Relaxed structures: CaFeTeO6

One point defect at a time was put into CaFeTeO6: O interstitial; Ca interstitial; H interstitial. The perfect cell has 27 atoms. Its lattice was held, and the atoms relaxed.

CaFeTeO6 (P312), spin-polarized, relaxed in r2SCAN:
{"group": "P312", "cell": {"a": 5.095, "c": 5.04}, "sites": [["Ca", "1a", 0, 0, 0], ["Fe", "1d", "1/3", "2/3", 0.5], ["O", "6l", 0.3751, 0.0016, 0.7128], ["Te", "1f", "2/3", "1/3", 0.5]]}

CaFeTeO6 (P312), spin-polarized, relaxed in PBEsol (doubtful):
{"group": "P312", "cell": {"a": 5.02, "c": 5.04}, "sites": [["Ca", "1a", 0, 0, 0], ["Fe", "1d", "1/3", "2/3", 0.5], ["O", "6l", 0.0114, 0.3779, 0.7108], ["Te", "1f", "2/3", "1/3", 0.5]]}

A neutral O interstitial in CaFeTeO6 (P312), 27-atom cell, spin-polarized, relaxed in r2SCAN:
{"group": "R32", "cell": {"a": 8.825, "c": 15.119}, "sites": [["Ca", "9d", 0, 0.3424, 0], ["Fe", "9e", 0, 0.6669, 0.5], ["O", "3a", 0, 0, 0], ["O", "18f", 0.0806, 0.8709, 0.7684], ["O", "18f", 0.0815, 0.8732, 0.4291], ["O", "18f", 0.0992, 0.5628, 0.7685], ["Te", "3b", 0, 0, 0.5], ["Te", "6c", 0, 0, 0.1545]]}

A neutral O interstitial in CaFeTeO6 (P312), 27-atom cell, spin-polarized, relaxed in PBEsol:
{"group": "R32", "cell": {"a": 8.695, "c": 15.12}, "sites": [["Ca", "9e", 0, 0.3425, 0.5], ["Fe", "9d", 0, 0.6673, 0], ["O", "3b", 0, 0, 0.5], ["O", "18f", 0.0814, 0.8708, 0.2689], ["O", "18f", 0.0825, 0.8723, 0.9282], ["O", "18f", 0.0938, 0.5601, 0.2672], ["Te", "3a", 0, 0, 0], ["Te", "6c", 0, 0, 0.3489]]}

A neutral Ca interstitial in CaFeTeO6 (P312), 27-atom cell, spin-polarized, relaxed in r2SCAN:
{"group": "R32", "cell": {"a": 8.825, "c": 15.119}, "sites": [["Ca", "3a", 0, 0, 0], ["Ca", "9d", 0, 0.362, 0], ["Fe", "9e", 0, 0.6691, 0.5], ["O", "18f", 0.0776, 0.8752, 0.4277], ["O", "18f", 0.0787, 0.8669, 0.7515], ["O", "18f", 0.0994, 0.2036, 0.1056], ["Te", "3b", 0, 0, 0.5], ["Te", "6c", 0, 0, 0.1852]]}

A neutral Ca interstitial in CaFeTeO6 (P312), 27-atom cell, spin-polarized, relaxed in PBEsol (doubtful):
{"group": "R32", "cell": {"a": 8.695, "c": 15.12}, "sites": [["Ca", "3b", 0, 0, 0.5], ["Ca", "9e", 0, 0.3637, 0.5], ["Fe", "9d", 0, 0.6687, 0], ["O", "18f", 0.0794, 0.8673, 0.9289], ["O", "18f", 0.0865, 0.8637, 0.2535], ["O", "18f", 0.0939, 0.8829, 0.6051], ["Te", "3a", 0, 0, 0], ["Te", "6c", 0, 0, 0.3133]]}

A neutral H interstitial in CaFeTeO6 (P312), 27-atom cell, spin-polarized, relaxed in r2SCAN:
{"group": "R32", "cell": {"a": 8.825, "c": 15.119}, "sites": [["Ca", "9d", 0, 0.3389, 0], ["Fe", "9e", 0, 0.6678, 0.5], ["H", "3a", 0, 0, 0], ["O", "18f", 0.0797, 0.8731, 0.7645], ["O", "18f", 0.083, 0.8751, 0.4296], ["O", "18f", 0.0896, 0.8881, 0.0891], ["Te", "3b", 0, 0, 0.5], ["Te", "6c", 0, 0, 0.1635]]}

A neutral H interstitial in CaFeTeO6 (P312), 27-atom cell, spin-polarized, relaxed in PBEsol (doubtful):
{"group": "R32", "cell": {"a": 8.695, "c": 15.12}, "sites": [["Ca", "9e", 0, 0.3384, 0.5], ["Fe", "9d", 0, 0.6656, 0], ["H", "3b", 0, 0, 0.5], ["O", "18f", 0.0841, 0.8699, 0.9295], ["O", "18f", 0.0852, 0.8693, 0.2625], ["O", "18f", 0.0891, 0.8738, 0.5972], ["Te", "3a", 0, 0, 0], ["Te", "6c", 0, 0, 0.3318]]}
